Relaxed structures from a DFT study of Ni substituting for Al at the (101)[010] symmetric tilt grain boundary in θ-CuAl2

They can include metastable forms and reference structures, such as a clean host or a free molecule. Learned potentials proposed many of the starting structures, and made any amorphous part.

A slab (Al111Cu56Ni), relaxed in r2SCAN with the first 28 atoms held:
168
Lattice="9.0021 -3.8423 0 6.0014 7.6847 0 0 0 38.04" pbc="T T F"
Cu 5.957 0.001 16.125
Cu 11.958 0.001 16.125
Cu 8.958 3.843 16.125
Cu 14.96 3.843 16.125
Al 8.061 -1.443 16.526
Al 5.061 2.399 16.526
Al 11.062 2.399 16.526
Al 8.061 6.241 16.526
Cu 6.03 -1.553 18.077
Al 4.078 0.04 18.078
Al 10.079 0.041 18.078
Al 1.004 0.894 18.084
Al 7.005 0.895 18.084
Cu 3.03 2.289 18.077
Cu 9.031 2.29 18.077
Al 7.079 3.883 18.078
Al 13.08 3.883 18.078
Al 4.005 4.737 18.084
Al 10.006 4.737 18.084
Cu 6.03 6.132 18.077
Al 8.042 -1.456 19.645
Al 5.041 2.386 19.645
Al 11.043 2.386 19.645
Al 8.042 6.228 19.645
Cu 5.951 -0.002 20.035
Cu 11.953 -0.001 20.035
Cu 8.952 3.841 20.035
Cu 14.954 3.84 20.035
Al 7.519 -1.852 6.406
Al 10.512 1.901 6.399
Ni 8.627 0.458 6.525
Al 4.28 1.72 6.494
Al 7.336 5.651 6.468
Cu 8.978 -3.802 6.749
Cu 6.014 0.01 6.721
Cu 3.038 3.848 6.734
Cu 8.967 3.836 6.728
Al 4.009 -1.524 7.11
Al 10.052 -1.489 7.09
Al 7.001 2.258 7.083
Al 13.068 2.286 7.109
Al 2.018 -0.04 8.27
Al 5.05 3.759 8.287
Al 10.999 3.783 8.297
Cu 5.978 -1.626 8.62
Al 7.931 -0.138 8.58
Cu 9.021 2.184 8.601
Cu 2.999 2.251 8.644
Cu 6.016 6.088 8.635
Al 8.008 -3.112 8.952
Al 5.021 0.713 8.992
Al 11.031 0.712 8.996
Al 8.008 4.517 8.963
Al 3.946 -1.65 10.157
Al 9.962 -1.634 10.181
Al 6.972 2.198 10.179
Al 12.979 2.206 10.168
Cu 2.98 0.696 10.509
Cu 6 4.542 10.512
Cu 11.989 4.53 10.507
Cu 9.006 0.714 10.58
Al 9.959 3.031 10.829
Al 3.957 3.051 10.835
Al 6.952 6.892 10.834
Al 6.9 -0.828 10.951
Al 8.036 -3.164 12.044
Al 5.013 0.707 12.045
Al 8.041 4.525 12.026
Al 11.044 0.68 12.057
Cu 2.985 -0.814 12.38
Cu 8.991 -0.818 12.413
Cu 5.987 3.036 12.386
Cu 11.99 3.03 12.385
Al 2.029 1.53 12.721
Al 8.026 1.542 12.74
Al 5.034 5.382 12.713
Al 11.027 5.375 12.711
Al 6.94 -0.819 13.924
Al 3.941 3.03 13.905
Al 9.948 3.031 13.912
Al 6.945 6.872 13.906
Cu 8.989 -2.314 14.277
Cu 5.981 1.539 14.273
Cu 11.989 1.534 14.266
Cu 8.985 5.376 14.263
Al 3.953 0.02 14.58
Al 9.955 0.021 14.601
Al 6.954 3.866 14.584
Al 12.953 3.866 14.585
Al 2.089 1.529 15.72
Al 8.085 1.535 15.72
Al 5.084 5.376 15.717
Al 11.084 5.373 15.72
Al 2.077 1.535 20.45
Al 8.083 1.533 20.45
Al 5.077 5.375 20.448
Al 11.08 5.377 20.448
Al 3.945 0.031 21.577
Al 9.947 0.026 21.576
Al 6.945 3.872 21.57
Al 12.945 3.871 21.57
Cu 8.98 -2.306 21.893
Cu 5.983 1.532 21.891
Cu 11.98 1.532 21.893
Cu 8.98 5.379 21.891
Al 6.944 -0.812 22.249
Al 3.94 3.028 22.245
Al 9.943 3.033 22.248
Al 6.943 6.878 22.251
Al 2.032 1.539 23.436
Al 8.038 1.532 23.435
Al 5.033 5.374 23.422
Al 11.033 5.381 23.426
Cu 2.987 -0.808 23.775
Cu 8.985 -0.813 23.781
Cu 5.989 3.025 23.767
Cu 11.985 3.031 23.768
Al 8.029 -3.154 24.116
Al 5.029 0.692 24.121
Al 11.035 0.686 24.122
Al 8.035 4.527 24.112
Al 6.942 -0.806 25.311
Al 3.944 3.032 25.312
Al 9.945 3.03 25.305
Al 6.953 6.873 25.284
Cu 2.985 0.703 25.646
Cu 5.986 4.524 25.62
Cu 11.979 4.535 25.627
Cu 8.988 0.681 25.654
Al 9.952 -1.655 25.994
Al 3.949 -1.649 25.98
Al 6.946 2.18 25.988
Al 12.95 2.183 25.967
Al 8.031 -3.149 27.156
Al 5.022 0.701 27.18
Al 11.05 0.691 27.173
Al 8.039 4.525 27.152
Cu 5.993 -1.651 27.499
Cu 2.985 2.193 27.535
Cu 9.01 2.171 27.511
Cu 6.019 6.031 27.461
Al 2.017 -0.144 27.832
Al 5.045 3.687 27.825
Al 11.028 3.694 27.842
Al 8.067 -0.197 27.883
Al 12.99 2.213 28.943
Al 3.953 -1.651 29.02
Al 6.979 2.17 29.024
Al 10.04 -1.615 29.229
Cu 5.986 7.551 29.332
Cu 5.966 -0.126 29.36
Cu 3.025 3.741 29.37
Cu 8.994 3.703 29.351
Al 6.937 -2.47 29.712
Al 6.992 5.245 29.692
Al 9.973 1.347 29.753
Al 3.928 1.423 29.788
Al 5.046 3.766 30.819
Al 1.966 -0.131 30.866
Al 7.987 -0.139 30.882
Al 10.976 3.746 30.906
Cu 12.067 1.521 31.147
Cu 8.909 -2.432 31.253
Cu 6.025 1.443 31.258
Cu 9.021 5.282 31.259
Al 4.684 -0.639 31.526
Al 7.707 3.201 31.512
Al 13.754 3.154 31.53

A slab (Al111Cu56Ni), relaxed in r2SCAN with the first 28 atoms held:
168
Lattice="9.0021 -3.8423 0 6.0014 7.6847 0 0 0 38.04" pbc="T T F"
Cu 5.957 0.001 16.125
Cu 11.958 0.001 16.125
Cu 8.958 3.843 16.125
Cu 14.96 3.843 16.125
Al 8.061 -1.443 16.526
Al 5.061 2.399 16.526
Al 11.062 2.399 16.526
Al 8.061 6.241 16.526
Cu 6.03 -1.553 18.077
Al 4.078 0.04 18.078
Al 10.079 0.041 18.078
Al 1.004 0.894 18.084
Al 7.005 0.895 18.084
Cu 3.03 2.289 18.077
Cu 9.031 2.29 18.077
Al 7.079 3.883 18.078
Al 13.08 3.883 18.078
Al 4.005 4.737 18.084
Al 10.006 4.737 18.084
Cu 6.03 6.132 18.077
Al 8.042 -1.456 19.645
Al 5.041 2.386 19.645
Al 11.043 2.386 19.645
Al 8.042 6.228 19.645
Cu 5.951 -0.002 20.035
Cu 11.953 -0.001 20.035
Cu 8.952 3.841 20.035
Cu 14.954 3.84 20.035
Al 7.316 -2.095 6.497
Al 4.312 1.744 6.498
Al 10.319 1.749 6.497
Al 7.313 5.588 6.496
Cu 5.97 -0.025 6.762
Cu 11.971 -0.024 6.761
Cu 8.97 3.818 6.761
Cu 14.972 3.818 6.761
Al 3.991 -1.567 7.146
Al 9.994 -1.567 7.144
Al 6.991 2.275 7.147
Al 12.995 2.276 7.144
Al 2.01 -0.077 8.304
Al 8.012 -0.078 8.305
Al 5.01 3.766 8.304
Al 11.012 3.765 8.304
Cu 5.998 -1.619 8.653
Cu 2.997 2.224 8.654
Cu 8.998 2.224 8.652
Cu 5.997 6.067 8.653
Al 8.017 -3.142 9.006
Al 5.014 0.7 9.006
Al 11.017 0.7 9.006
Al 8.015 4.542 9.005
Al 3.955 -1.643 10.179
Al 9.957 -1.641 10.179
Al 6.956 2.2 10.179
Al 12.958 2.2 10.179
Cu 2.98 0.692 10.529
Cu 8.982 0.692 10.528
Cu 5.981 4.534 10.528
Cu 11.982 4.535 10.529
Al 6.946 -0.801 10.855
Al 3.944 3.041 10.855
Al 9.947 3.041 10.855
Al 6.944 6.883 10.855
Al 8.028 -3.155 12.045
Al 5.027 0.688 12.045
Al 11.029 0.688 12.045
Al 8.028 4.53 12.044
Cu 2.983 -0.811 12.396
Cu 8.985 -0.811 12.396
Cu 5.984 3.031 12.396
Cu 11.985 3.032 12.396
Al 2.026 1.539 12.721
Al 8.026 1.538 12.72
Al 5.026 5.381 12.72
Al 11.027 5.38 12.721
Al 6.941 -0.814 13.909
Al 3.939 3.029 13.909
Al 9.942 3.03 13.909
Al 6.94 6.871 13.909
Cu 8.983 -2.309 14.27
Cu 5.982 1.533 14.27
Cu 11.984 1.534 14.27
Cu 8.982 5.376 14.27
Al 3.948 0.022 14.59
Al 9.951 0.021 14.591
Al 6.95 3.864 14.591
Al 12.951 3.864 14.591
Al 2.083 1.532 15.72
Al 8.085 1.533 15.72
Al 5.083 5.376 15.72
Al 11.084 5.375 15.72
Al 8.083 1.534 20.45
Al 5.079 5.374 20.449
Al 11.079 5.377 20.449
Al 2.079 1.534 20.451
Al 3.947 0.028 21.578
Al 9.948 0.028 21.578
Al 6.947 3.871 21.574
Al 12.948 3.872 21.573
Cu 8.983 -2.307 21.893
Cu 5.983 1.534 21.891
Cu 11.983 1.533 21.894
Cu 8.981 5.378 21.893
Al 6.945 -0.812 22.249
Al 3.942 3.03 22.248
Al 9.944 3.032 22.251
Al 6.944 6.876 22.253
Al 2.033 1.534 23.438
Al 8.038 1.532 23.432
Al 5.034 5.372 23.43
Al 11.035 5.38 23.429
Cu 2.988 -0.81 23.778
Cu 8.989 -0.815 23.78
Cu 5.99 3.024 23.773
Cu 11.99 3.033 23.772
Al 8.036 -3.157 24.118
Al 5.032 0.688 24.117
Al 11.041 0.686 24.122
Al 8.037 4.526 24.114
Al 6.942 -0.802 25.303
Al 3.953 3.031 25.314
Al 9.949 3.034 25.309
Al 6.954 6.874 25.298
Cu 2.99 0.697 25.646
Cu 8.995 0.688 25.642
Cu 5.993 4.525 25.631
Cu 11.987 4.537 25.632
Al 9.959 -1.653 26
Al 3.952 -1.648 25.987
Al 6.956 2.182 25.986
Al 12.96 2.19 25.971
Al 8.038 -3.144 27.167
Al 5.036 0.7 27.188
Al 11.062 0.697 27.156
Al 8.039 4.529 27.165
Cu 5.992 -1.647 27.503
Cu 3.009 2.189 27.526
Cu 9.008 2.177 27.512
Cu 6.014 6.029 27.479
Al 2.032 -0.156 27.846
Al 8.044 -0.181 27.846
Al 5.049 3.685 27.849
Al 11.025 3.707 27.85
Al 3.969 -1.635 29.036
Al 6.984 2.187 29.045
Al 12.984 2.204 28.969
Al 10.012 -1.67 29.099
Cu 6.013 -0.12 29.383
Cu 3.028 3.744 29.371
Cu 8.986 3.726 29.371
Cu 5.981 7.545 29.352
Al 6.948 -2.453 29.706
Al 9.982 1.449 29.71
Al 6.981 5.259 29.717
Al 3.96 1.442 29.785
Al 1.982 -0.078 30.869
Al 5.009 3.789 30.873
Al 10.968 3.788 30.931
Al 7.937 -0.107 31.038
Ni 10.267 -0.402 31.075
Cu 11.995 1.492 31.198
Cu 8.936 -2.421 31.271
Cu 6.025 1.475 31.282
Cu 9.019 5.321 31.276
Al 4.696 -0.612 31.533
Al 13.674 3.193 31.508
Al 7.678 3.259 31.544
